Relaxed structures from a DFT study of interstitial H in amorphous In2O3

They can include metastable forms and reference structures, such as a clean host or a free molecule. Learned potentials proposed many of the starting structures, and made any amorphous part.

A periodic cell (HIn72O108, charge +1), relaxed in r2SCAN:
181
Lattice="13.4489 0 0 0 13.4489 0 0 0 13.4489" pbc="T T T"
O 9.117 3.938 0.275
In 2.357 7.584 0.256
In 4.978 10.39 0.267
In 2.121 12.865 0.364
O 6.699 1.758 0.458
O 4.056 6.476 0.534
In 0.03 10.344 0.486
O 9.52 0.646 0.637
In 10.654 8.377 0.882
O 12.078 1.711 1.019
O 3.232 11.268 1.024
O 7.067 7.518 1.118
In 8.489 12.045 1.092
In 7.947 5.52 1.23
O 6.951 10.601 1.194
In 11.564 13.118 1.241
O 3.576 0.64 1.292
In 10.147 2.549 1.406
O 1.025 6.318 1.373
O 1.435 9.065 1.394
O 0.29 12.304 1.368
In 2.294 2.24 1.651
O 3.54 3.923 1.745
In 12.684 5.049 1.664
O 4.531 9.036 1.822
O 10.373 11.512 1.819
O 11.614 6.802 2.034
O 12.275 9.457 1.968
O 0.724 3.611 2.174
In 5.086 7.082 2.22
In 7.224 1.456 2.501
O 6.183 5.169 2.573
In 7.46 9.125 2.574
O 9.534 8.718 2.726
In 2.872 10.012 2.731
O 11.339 3.728 2.812
In 13.443 7.877 2.85
O 7.724 12.964 2.794
In 2.017 5.18 2.939
O 8.751 2.719 2.958
In 12.83 2.277 3.224
O 8.882 5.651 3.203
O 1.371 1.238 3.347
O 11.979 0.301 3.387
In 11.011 10.248 3.43
In 4.805 3.858 3.46
In 0.518 12.761 3.52
O 5.578 1.988 3.638
O 3.529 6.464 3.6
O 0.223 5.925 3.847
In 10.39 6.99 3.854
O 6.424 7.69 3.884
O 2.118 11.575 4.033
O 1.396 8.792 4.102
In 9.827 3.852 4.389
In 7.096 5.802 4.413
O 12.725 11.273 4.401
O 2.927 3.748 4.462
O 11.855 8.425 4.47
O 7.303 10.139 4.464
O 3.894 9.66 4.592
O 9.818 11.272 4.838
In 7.617 12.25 4.778
O 5.493 12.579 4.904
O 13.417 3.079 5.142
In 2.866 7.712 5.212
In 1.874 2.052 5.289
In 11.432 12.735 5.271
O 5.521 4.603 5.381
O 10.975 5.444 5.372
In 5.692 9.076 5.439
In 5.54 1.084 5.519
In 3.691 11.805 5.49
O 7.675 0.793 5.551
O 10.514 2.248 5.59
In 0.829 10.212 5.56
In 13.219 5.252 5.748
O 9.487 7.736 5.731
O 13.417 0.286 5.825
O 8.236 4.641 5.765
In 8.769 9.715 6.035
O 3.326 0.658 6.101
In 3.551 4.758 6.332
O 4.672 7.383 6.307
O 1.93 6.04 6.37
In 11.493 8.31 6.562
In 12.221 2.253 6.8
O 2.043 11.443 6.844
In 9.135 1.358 6.938
O 2.006 8.794 6.873
O 12.72 9.951 6.897
O 7.846 11.468 6.915
In 9.412 5.906 7.046
O 4.786 10.624 6.953
O 10.463 13.087 7.012
O 2.392 3.083 7.129
O 7.122 8.705 7.098
In 6.637 4.042 7.185
O 12.891 6.868 7.2
O 5.524 2.196 7.312
In 1.039 13.137 7.541
O 12.873 4.137 7.583
O 10.171 9.977 7.765
H 7.328 13.133 7.881
O 4.77 4.998 8.049
O 7.459 5.874 8.13
In 5.706 7.136 8.069
In 3.652 1.618 8.184
O 8.097 2.836 8.207
In 1.322 7.296 8.166
In 3.269 9.86 8.181
In 6.486 10.46 8.225
O 0.099 1.537 8.322
O 10.499 7.332 8.301
O 10.774 1.794 8.437
In 9.385 11.922 8.433
O 7.924 0.139 8.499
O 10.253 4.678 8.528
In 1.016 3.45 8.813
In 11.999 5.721 8.832
In 12.266 10.351 8.831
O 2.482 0.057 9.045
O 5.223 8.962 9.077
O 13.194 12.199 9.057
O 0.798 5.607 9.361
In 9.309 8.689 9.366
In 6.773 1.723 9.466
O 2.803 8.089 9.528
O 0.127 8.849 9.639
In 12.02 0.605 9.695
O 2.913 2.997 9.72
In 9.732 3.043 9.721
O 8.204 10.462 9.697
O 5.877 11.793 9.684
O 4.913 1.039 9.858
O 2.745 10.959 9.954
In 4.379 4.522 10.1
O 10.453 12.6 10.136
In 7.473 5.599 10.259
O 5.501 6.427 10.261
O 6.324 3.71 10.394
O 10.994 9.564 10.371
In 4.153 12.598 10.362
O 8.25 7.498 10.738
In 1.162 12.449 10.665
In 4.724 8.211 10.944
O 8.254 1.688 11.049
O 11.831 6.132 10.953
In 1.813 9.299 10.997
O 0.148 0.761 11.103
O 8.977 4.446 11.115
O 0.625 3.445 11.158
In 12.402 8.087 11.223
O 11.059 2.001 11.263
In 6.998 11.268 11.336
In 1.063 5.457 11.431
In 2.31 2.028 11.532
O 3.149 5.182 11.677
O 2.805 13.359 11.833
In 9.765 0.39 11.938
O 0.924 7.452 12.044
In 10.504 10.839 11.998
O 6.185 9.408 12.086
O 0.893 10.903 12.092
In 7.521 3.144 12.425
In 10.457 5.204 12.393
O 3.422 8.942 12.361
O 8.596 12.076 12.363
O 5.371 12.285 12.437
In 12.818 2.293 12.538
O 4.141 2.592 12.496
In 7.859 8.166 12.706
O 11.463 12.528 12.667
O 11.993 9.262 12.843
O 6.53 4.854 13.103
In 4.99 0.792 13.24
O 12.14 4.315 13.223
O 9.313 9.549 13.153
In 4.429 4.552 13.323
O 1.289 1.614 13.386
O 9.465 6.73 13.428

A periodic cell (HIn72O108, charge +1), relaxed in HSE06:
181
Lattice="13.4489 0 0 0 13.4489 0 0 0 13.4489" pbc="T T T"
In 2.342 7.568 0.247
O 9.109 3.935 0.279
In 5.046 10.426 0.318
In 2.155 12.834 0.338
O 6.713 1.76 0.488
In 0.047 10.317 0.484
O 9.532 0.647 0.626
O 4.017 6.446 0.567
In 10.675 8.346 0.893
O 12.077 1.704 0.998
O 3.269 11.258 1.017
O 7.079 7.514 1.113
In 8.511 12.064 1.116
In 7.947 5.522 1.23
O 6.998 10.605 1.235
In 11.571 13.122 1.224
O 3.551 0.639 1.274
O 0.317 12.29 1.331
In 10.162 2.554 1.392
O 1.008 6.325 1.401
O 1.46 9.061 1.386
In 2.269 2.23 1.648
In 12.685 5.036 1.652
O 3.535 3.893 1.753
O 4.561 9.045 1.825
O 10.39 11.532 1.837
O 12.292 9.443 1.973
O 11.624 6.785 2.056
O 0.723 3.612 2.193
In 5.078 7.088 2.218
In 7.248 1.469 2.522
O 6.173 5.181 2.575
In 7.483 9.109 2.588
O 9.55 8.71 2.722
In 2.888 10.007 2.721
O 11.354 3.712 2.811
O 7.727 12.976 2.809
In 2.017 5.187 2.943
In 13.445 7.861 2.874
O 8.787 2.708 2.957
In 12.834 2.27 3.242
O 8.877 5.658 3.2
O 12.014 0.29 3.379
O 1.364 1.231 3.363
In 11.027 10.241 3.426
In 4.808 3.864 3.46
In 0.528 12.739 3.467
O 5.608 2.014 3.648
O 3.514 6.487 3.591
O 0.249 5.926 3.884
In 10.387 6.994 3.859
O 6.429 7.693 3.879
O 2.135 11.585 3.99
O 1.396 8.804 4.101
In 9.835 3.859 4.385
In 7.093 5.808 4.4
O 12.745 11.282 4.401
O 2.943 3.771 4.467
O 11.855 8.417 4.471
O 7.31 10.141 4.47
O 3.902 9.669 4.587
O 9.846 11.237 4.844
In 7.587 12.246 4.785
O 5.47 12.586 4.921
O 13.43 3.065 5.149
In 2.866 7.725 5.208
In 1.898 2.088 5.277
In 11.438 12.716 5.28
O 5.52 4.633 5.374
O 10.967 5.455 5.363
In 5.693 9.085 5.433
In 5.534 1.09 5.511
In 3.673 11.799 5.479
O 7.659 0.775 5.565
O 10.505 2.289 5.615
In 0.812 10.207 5.561
O 9.497 7.757 5.738
O 8.232 4.67 5.759
In 13.204 5.238 5.753
O 13.302 0.302 5.914
O 3.319 0.695 6.081
In 8.77 9.73 6.053
In 3.559 4.771 6.336
O 4.667 7.416 6.31
O 1.953 6.056 6.378
In 11.493 8.296 6.559
In 12.227 2.227 6.803
O 2.004 11.476 6.796
In 9.129 1.362 6.926
O 1.994 8.807 6.861
O 12.711 9.924 6.908
O 7.826 11.466 6.921
In 9.406 5.918 7.045
O 4.758 10.636 6.969
O 10.4 13.084 6.978
O 2.392 3.105 7.128
O 7.105 8.726 7.087
In 6.638 4.053 7.169
O 12.884 6.855 7.207
O 5.501 2.237 7.265
O 12.868 4.129 7.579
In 1.004 13.139 7.557
O 10.164 10.003 7.796
H 7.317 13.146 7.862
O 4.777 5.017 8.043
O 7.453 5.881 8.125
In 5.707 7.145 8.058
In 1.324 7.287 8.139
In 3.647 1.629 8.156
O 8.087 2.831 8.199
In 3.259 9.848 8.175
In 6.466 10.465 8.23
O 10.483 7.348 8.293
O 0.093 1.55 8.357
O 10.767 1.791 8.435
In 9.365 11.937 8.437
O 7.896 0.138 8.5
O 10.244 4.692 8.525
In 1.016 3.442 8.805
In 11.989 5.721 8.828
In 12.258 10.339 8.837
O 2.475 0.067 9.015
O 5.218 8.949 9.074
O 13.178 12.187 9.068
O 0.798 5.597 9.343
In 9.32 8.71 9.385
In 6.781 1.734 9.474
O 2.779 8.095 9.487
In 12 0.613 9.705
O 2.922 2.999 9.717
In 9.731 3.049 9.705
O 0.111 8.854 9.664
O 8.181 10.466 9.696
O 5.827 11.741 9.728
O 4.927 1.019 9.779
O 2.715 10.964 9.925
In 4.406 4.521 10.08
O 10.425 12.638 10.125
In 7.483 5.608 10.242
O 5.516 6.437 10.26
In 4.116 12.616 10.313
O 6.331 3.72 10.381
O 10.994 9.575 10.395
O 8.25 7.507 10.744
In 1.132 12.444 10.674
O 11.777 6.152 10.926
In 4.761 8.224 10.946
In 1.82 9.292 10.975
O 0.105 0.735 11.117
O 8.235 1.69 11.066
O 8.972 4.445 11.105
O 0.65 3.448 11.163
In 12.41 8.07 11.229
O 11.042 2.003 11.262
In 6.989 11.279 11.349
In 1.142 5.446 11.384
In 2.342 2.045 11.543
O 3.194 5.141 11.669
O 2.787 13.353 11.803
In 9.758 0.376 11.93
O 0.93 7.403 12.032
In 10.503 10.814 12.034
O 6.195 9.417 12.118
O 0.909 10.886 12.094
O 3.404 8.878 12.319
In 7.529 3.14 12.441
In 10.449 5.2 12.381
O 8.596 12.056 12.38
In 12.821 2.295 12.521
O 4.171 2.569 12.504
O 5.401 12.306 12.49
In 7.878 8.165 12.714
O 11.44 12.503 12.669
O 12.013 9.223 12.856
O 6.522 4.822 13.131
O 12.107 4.302 13.23
O 9.342 9.516 13.17
In 5.016 0.793 13.283
In 4.435 4.535 13.341
O 1.299 1.643 13.363
O 9.476 6.716 13.432

A periodic cell (HIn72O108, charge +1), relaxed in r2SCAN:
181
Lattice="13.4489 0 0 0 13.4489 0 0 0 13.4489" pbc="T T T"
O 6.673 1.744 0.329
O 9.078 3.944 0.255
In 2.381 7.74 0.331
In 4.944 10.362 0.259
In 2.043 12.727 0.257
In 13.233 10.478 0.416
O 9.625 0.595 0.517
O 3.947 6.426 0.57
In 10.62 8.357 0.888
O 12.09 1.683 1.027
O 3.712 0.623 1.146
O 7.017 7.504 1.122
In 8.451 11.958 1.071
In 7.913 5.506 1.239
O 6.884 10.53 1.231
O 3.365 11.437 1.19
In 10.15 2.548 1.341
O 1.314 9.23 1.327
In 11.557 13.094 1.286
O 1.002 6.42 1.39
In 2.292 2.254 1.534
O 0.336 12.331 1.478
In 12.66 5.08 1.67
O 4.234 8.908 1.653
O 3.516 3.907 1.76
H 3.999 13.441 1.825
O 11.578 6.802 2.045
O 12.184 9.483 1.963
O 10.287 11.584 1.954
O 0.712 3.642 2.079
In 5.045 7.063 2.208
In 7.162 1.452 2.392
O 6.142 5.135 2.581
In 7.481 9.073 2.591
In 2.772 10.051 2.71
O 7.652 12.96 2.712
O 11.307 3.716 2.796
In 13.413 7.925 2.796
O 9.526 8.692 2.751
O 8.734 2.662 2.886
In 2.003 5.202 2.901
In 12.842 2.3 3.162
O 8.853 5.629 3.202
O 1.425 1.283 3.259
O 11.976 0.341 3.421
In 4.772 3.8 3.46
In 10.988 10.25 3.466
O 5.54 1.921 3.609
O 3.522 6.446 3.625
In 0.531 12.819 3.578
O 0.197 5.932 3.819
In 10.379 6.964 3.865
O 6.388 7.659 3.87
O 1.363 8.823 4.073
O 2.11 11.591 4.073
In 9.79 3.784 4.373
In 7.061 5.759 4.409
O 7.304 10.123 4.447
O 12.703 11.313 4.442
O 2.888 3.776 4.451
O 11.841 8.425 4.477
O 3.907 9.639 4.514
In 7.621 12.251 4.729
O 9.797 11.309 4.849
O 5.491 12.571 4.849
O 13.367 3.099 5.106
In 1.827 2.062 5.247
In 2.85 7.745 5.172
In 11.384 12.78 5.253
O 5.518 4.491 5.39
O 10.95 5.412 5.359
In 5.686 9.064 5.413
O 7.695 0.8 5.506
In 5.586 1.056 5.538
In 3.707 11.792 5.462
O 10.464 2.192 5.62
In 0.812 10.239 5.563
O 0.189 0.342 5.734
O 8.216 4.613 5.749
In 13.207 5.268 5.721
O 9.479 7.742 5.731
O 3.382 0.738 6.034
In 8.771 9.725 6.038
In 3.548 4.834 6.271
O 1.906 6.079 6.345
O 4.659 7.343 6.289
In 11.488 8.314 6.568
In 12.191 2.296 6.796
O 2.012 8.813 6.841
O 12.743 9.922 6.927
O 4.777 10.604 6.894
O 2.071 11.455 6.855
O 7.879 11.468 6.864
In 9.099 1.273 7.011
In 9.4 5.895 7.014
O 2.357 3.155 7.081
O 7.099 8.725 7.084
O 10.623 13.077 7.099
In 6.628 4.011 7.22
O 12.884 6.868 7.207
O 5.567 2.016 7.507
In 1.086 13.156 7.53
O 12.877 4.154 7.574
O 10.174 10.011 7.786
In 3.587 1.704 8.05
O 4.772 4.937 8.002
In 5.731 7.197 8.044
O 7.455 5.893 8.087
In 1.322 7.315 8.139
O 8.066 2.849 8.207
In 3.267 9.873 8.163
In 6.485 10.552 8.156
O 0.144 1.544 8.277
O 10.486 7.332 8.286
O 10.836 1.846 8.464
O 10.238 4.673 8.495
In 9.334 11.968 8.463
O 8.203 0.225 8.644
In 1.03 3.483 8.79
In 11.978 5.713 8.821
In 12.228 10.388 8.829
O 2.652 0.096 8.982
O 13.227 12.223 9.04
O 5.216 9.047 9.057
O 0.83 5.612 9.347
In 6.807 1.529 9.439
In 9.305 8.696 9.353
O 2.799 8.115 9.506
O 5.91 11.899 9.604
In 12.036 0.617 9.675
O 2.946 2.949 9.699
In 9.684 3.045 9.692
O 0.142 8.926 9.668
O 8.189 10.463 9.691
O 2.711 10.989 9.92
In 4.42 4.522 10.046
In 7.487 5.621 10.206
O 5.518 6.472 10.16
O 10.549 12.541 10.293
In 4.161 12.59 10.318
O 6.339 3.735 10.39
O 10.995 9.535 10.367
O 5.174 1.007 10.605
O 8.272 7.5 10.736
In 1.159 12.427 10.661
O 11.839 6.092 10.934
In 4.727 8.224 10.903
O 8.277 1.783 11.042
In 1.822 9.322 11.01
O 0.207 0.787 11.054
O 8.988 4.482 11.086
O 0.657 3.483 11.22
In 12.428 8.039 11.19
O 11.089 1.932 11.283
In 6.964 11.239 11.292
In 1.176 5.502 11.405
In 2.244 1.985 11.497
O 3.24 5.237 11.593
In 9.644 0.422 11.843
O 2.824 13.344 11.807
O 0.987 7.477 12.031
In 10.47 10.812 11.969
O 6.197 9.369 12.062
O 1.076 11.004 12.215
O 3.456 9.004 12.33
O 8.589 12.065 12.343
In 7.489 3.213 12.371
In 10.436 5.224 12.386
O 5.352 12.141 12.421
In 12.809 2.306 12.556
O 3.882 2.61 12.686
In 7.848 8.162 12.709
In 5.068 0.831 12.794
O 11.963 9.083 12.84
O 11.836 11.978 12.96
O 6.482 4.88 13.117
O 9.269 9.586 13.209
O 12.048 4.269 13.272
In 4.39 4.561 13.314
O 1.263 1.461 13.393
O 9.42 6.731 13.434

A periodic cell (HIn72O108, charge +1), relaxed in HSE06:
181
Lattice="13.4489 0 0 0 13.4489 0 0 0 13.4489" pbc="T T T"
O 6.686 1.734 0.328
O 9.07 3.94 0.252
In 2.355 7.717 0.314
In 4.995 10.387 0.295
In 2.061 12.709 0.253
In 13.253 10.462 0.43
O 9.649 0.592 0.505
O 3.909 6.408 0.596
In 10.644 8.337 0.887
O 12.091 1.682 1.03
O 3.685 0.627 1.132
O 7.028 7.498 1.113
In 8.481 11.976 1.088
In 7.907 5.508 1.233
O 6.941 10.528 1.245
O 3.385 11.432 1.188
In 10.155 2.548 1.333
O 1.346 9.221 1.324
In 11.587 13.096 1.28
O 0.98 6.425 1.42
In 2.254 2.25 1.544
O 0.359 12.334 1.484
In 12.65 5.077 1.661
O 4.295 8.932 1.667
H 3.979 0.001 1.807
O 3.498 3.881 1.761
O 12.204 9.469 1.973
O 10.312 11.611 1.974
O 0.693 3.654 2.097
O 11.579 6.791 2.066
In 5.032 7.064 2.204
In 7.171 1.457 2.39
O 6.115 5.137 2.583
In 7.489 9.057 2.596
O 9.532 8.686 2.736
In 2.789 10.041 2.7
O 7.655 12.969 2.715
O 11.302 3.709 2.794
In 13.415 7.909 2.822
O 8.751 2.648 2.88
In 1.99 5.203 2.914
In 12.831 2.307 3.183
O 8.835 5.635 3.197
O 1.403 1.297 3.252
O 11.986 0.343 3.445
In 4.753 3.793 3.46
In 10.995 10.233 3.455
O 5.569 1.942 3.61
O 3.502 6.458 3.615
In 0.545 12.822 3.604
O 0.209 5.934 3.854
In 10.365 6.971 3.866
O 6.386 7.653 3.86
O 1.36 8.825 4.081
O 2.119 11.576 4.054
In 9.777 3.803 4.362
In 7.038 5.753 4.393
O 2.878 3.77 4.454
O 11.83 8.42 4.479
O 3.91 9.629 4.514
O 7.299 10.11 4.45
O 12.7 11.324 4.463
In 7.581 12.233 4.724
O 9.788 11.269 4.834
O 5.467 12.562 4.847
O 13.334 3.09 5.13
In 2.851 7.745 5.172
In 11.329 12.748 5.213
In 1.806 2.047 5.256
O 5.502 4.493 5.386
O 10.931 5.429 5.351
In 5.685 9.056 5.41
O 7.669 0.767 5.508
In 5.572 1.048 5.524
In 3.701 11.759 5.453
In 0.807 10.232 5.568
O 0.331 0.343 5.71
O 10.422 2.255 5.656
O 8.198 4.649 5.741
In 13.185 5.262 5.728
O 9.486 7.764 5.739
O 3.423 0.786 6.014
In 8.763 9.73 6.054
In 3.537 4.816 6.271
O 4.664 7.353 6.288
O 1.923 6.079 6.35
In 11.489 8.306 6.565
In 12.138 2.34 6.827
O 2.009 8.809 6.835
O 2.065 11.453 6.84
O 12.748 9.893 6.941
O 4.766 10.597 6.903
O 7.868 11.458 6.868
In 9.068 1.272 6.996
In 9.385 5.912 7.01
O 10.584 13.101 7.041
O 2.34 3.156 7.079
O 7.085 8.733 7.077
In 6.619 4.021 7.21
O 12.88 6.863 7.217
O 5.572 2.024 7.505
In 1.089 13.151 7.541
O 12.868 4.169 7.589
O 10.179 10.047 7.813
In 3.592 1.722 8.02
O 4.766 4.922 7.997
In 5.726 7.203 8.037
O 7.442 5.898 8.086
In 1.337 7.294 8.116
O 8.055 2.856 8.194
In 3.254 9.87 8.158
In 6.475 10.544 8.16
O 0.112 1.547 8.258
O 10.467 7.354 8.278
O 10.816 1.84 8.486
O 10.233 4.686 8.476
In 9.325 11.983 8.458
O 8.186 0.227 8.63
In 1.027 3.47 8.779
In 11.96 5.73 8.819
In 12.237 10.379 8.835
O 2.674 0.112 8.941
O 13.225 12.221 9.043
O 5.208 9.032 9.052
O 0.843 5.599 9.333
In 6.813 1.544 9.433
In 9.325 8.723 9.38
O 2.777 8.127 9.476
O 5.869 11.839 9.635
In 12.035 0.631 9.691
O 2.945 2.944 9.69
In 9.664 3.064 9.67
O 0.135 8.95 9.711
O 8.181 10.475 9.691
O 2.694 11.002 9.907
In 4.439 4.509 10.037
In 7.487 5.641 10.196
O 5.519 6.482 10.151
In 4.141 12.611 10.288
O 10.54 12.57 10.294
O 6.353 3.752 10.393
O 11.005 9.554 10.39
O 5.21 0.979 10.607
O 8.264 7.517 10.739
In 1.139 12.413 10.677
O 11.793 6.122 10.909
In 4.76 8.239 10.905
O 0.212 0.78 11.043
O 8.285 1.801 11.036
In 1.838 9.32 10.999
O 8.987 4.496 11.071
O 0.676 3.487 11.231
In 12.444 8.033 11.205
O 11.102 1.927 11.299
In 6.964 11.249 11.303
In 1.239 5.49 11.364
In 2.257 1.99 11.501
O 3.277 5.208 11.588
In 9.638 0.435 11.838
O 2.814 13.338 11.792
O 1.002 7.434 12.017
In 10.478 10.823 11.982
O 6.212 9.379 12.081
O 1.091 10.998 12.225
O 3.451 8.956 12.308
In 7.489 3.217 12.372
In 10.428 5.223 12.377
O 8.602 12.06 12.352
O 5.387 12.153 12.464
In 12.814 2.316 12.555
O 3.916 2.605 12.655
In 7.871 8.174 12.717
In 5.085 0.83 12.792
O 12.006 9.046 12.866
O 11.855 11.942 12.984
O 6.469 4.85 13.145
O 9.313 9.563 13.196
O 12.028 4.273 13.27
In 4.385 4.55 13.33
O 1.266 1.484 13.377
O 9.431 6.722 13.433

A periodic cell (HIn72O108, charge +1), relaxed in r2SCAN:
181
Lattice="13.4489 0 0 0 13.4489 0 0 0 13.4489" pbc="T T T"
In 5.118 0.531 0.16
O 8.977 3.836 0.152
In 2.32 7.639 0.242
In 2.187 12.479 0.218
In 5.042 10.264 0.271
In 13.274 10.389 0.367
O 9.753 0.587 0.462
O 3.994 6.466 0.488
In 10.671 8.296 0.83
O 12.234 1.697 0.902
O 6.92 0.693 1.034
In 8.185 12.377 1.042
O 3.28 0.632 1.059
O 7.076 7.529 1.102
In 11.671 13.124 1.147
In 10.204 2.563 1.237
In 7.964 5.475 1.202
O 6.947 10.665 1.247
O 3.528 11.334 1.195
O 1.398 9.19 1.299
O 1.004 6.37 1.376
O 0.397 12.336 1.362
In 2.113 2.26 1.479
In 12.666 5.053 1.606
O 3.501 3.855 1.732
O 4.442 8.928 1.768
O 11.612 6.78 2.038
O 12.214 9.488 1.952
O 10.261 11.72 2.069
O 0.677 3.642 2.174
In 5.096 7.037 2.175
O 6.158 5.113 2.52
In 7.526 9.132 2.553
O 11.325 3.703 2.73
O 9.571 8.692 2.695
In 2.86 9.993 2.711
In 0 7.896 2.775
H 9.786 12.242 2.763
O 8.822 2.727 2.853
In 2.001 5.179 2.921
In 7.4 1.318 3.066
O 8.25 12.891 3.096
In 12.796 2.263 3.196
O 8.871 5.636 3.165
O 11.983 0.279 3.337
O 1.348 1.269 3.284
In 4.768 3.804 3.433
In 11.061 10.165 3.49
In 0.556 12.768 3.462
O 3.557 6.41 3.578
O 5.515 1.929 3.666
O 0.234 5.943 3.833
In 10.401 6.963 3.826
O 6.441 7.673 3.835
O 1.421 8.785 4.042
O 2.128 11.566 4.025
In 9.838 3.833 4.341
O 2.895 3.726 4.449
In 7.071 5.77 4.366
O 12.778 11.274 4.38
O 11.91 8.372 4.458
O 7.355 10.11 4.465
O 3.926 9.66 4.553
O 9.94 11.165 4.917
In 7.573 12.197 4.918
O 5.489 12.595 4.855
O 13.373 3.071 5.106
In 2.898 7.707 5.157
In 1.825 2.03 5.251
O 5.509 4.545 5.344
O 10.975 5.431 5.319
In 11.479 12.706 5.277
O 7.61 0.91 5.409
In 5.729 9.08 5.39
In 3.688 11.791 5.449
In 0.846 10.2 5.528
In 5.438 1.078 5.575
O 10.453 2.218 5.567
O 8.228 4.644 5.718
In 13.227 5.254 5.711
O 9.521 7.75 5.7
O 0.007 0.303 5.776
O 3.308 0.651 6.084
In 8.822 9.707 6.081
In 3.517 4.727 6.282
O 1.953 6.061 6.308
O 4.71 7.414 6.252
In 11.543 8.29 6.543
In 12.184 2.249 6.758
O 2.044 8.804 6.821
O 2.038 11.445 6.832
In 9.073 1.309 6.942
O 12.739 9.942 6.89
O 4.796 10.671 6.916
O 7.887 11.474 6.894
In 9.408 5.946 6.974
O 10.51 13.081 7.017
O 2.344 3.062 7.108
O 7.133 8.768 7.101
In 6.619 4.054 7.161
O 12.927 6.86 7.188
O 5.491 2.156 7.387
O 12.866 4.136 7.524
In 0.985 13.112 7.526
O 10.184 10.067 7.849
O 4.759 5.048 7.952
O 7.442 5.934 8.033
In 5.725 7.24 8.017
In 1.384 7.31 8.116
In 3.264 9.924 8.145
In 3.572 1.621 8.188
O 8.045 2.876 8.185
In 6.484 10.579 8.197
O 0.042 1.491 8.311
O 10.516 7.375 8.256
O 10.776 1.824 8.373
O 10.257 4.731 8.422
In 9.322 12.014 8.475
O 8.144 0.266 8.577
In 0.947 3.409 8.8
In 12.04 5.692 8.797
In 12.243 10.348 8.826
O 2.414 0.064 9.028
O 5.257 9.072 9.056
O 13.143 12.211 9.065
In 6.716 1.557 9.349
O 0.926 5.648 9.28
In 9.352 8.719 9.376
O 2.852 8.16 9.488
In 9.714 3.119 9.565
In 11.927 0.631 9.677
O 2.887 3.05 9.702
O 0.176 8.913 9.656
O 8.203 10.49 9.729
O 5.903 11.947 9.654
O 2.751 11.003 9.931
O 4.773 1.132 9.969
In 4.376 4.627 9.961
In 7.457 5.654 10.128
O 6.281 3.792 10.25
O 5.468 6.502 10.178
O 10.425 12.585 10.325
O 11.043 9.538 10.422
In 4.131 12.605 10.404
O 8.253 7.502 10.688
In 1.112 12.581 10.653
O 0.102 3.634 10.765
O 11.716 6.103 10.857
In 4.732 8.291 10.891
O 8.883 4.421 11.001
In 1.843 9.352 10.982
O 7.796 1.56 11.224
O 10.834 2.055 11.169
In 12.476 7.971 11.152
O 13.245 0.599 11.292
In 1.153 5.317 11.347
In 6.955 11.272 11.311
In 3.043 2.132 11.585
O 3.196 4.781 11.697
In 9.496 0.523 11.794
O 2.739 13.441 11.811
O 1.086 7.321 11.922
In 10.353 10.891 11.896
O 6.23 9.383 12.073
In 7.273 3.265 12.206
O 1.129 11.041 12.195
In 10.377 5.145 12.287
O 3.451 8.995 12.346
In 12.886 2.405 12.371
O 8.548 12.103 12.369
O 5.293 12.183 12.42
O 4.869 2.48 12.697
In 7.889 8.113 12.677
O 1.528 2.556 12.949
O 12.197 8.795 12.929
O 6.506 4.955 13.081
O 9.367 9.483 13.086
O 11.785 11.741 13.054
O 11.971 4.247 13.243
In 4.46 4.541 13.408
O 9.431 6.648 13.402
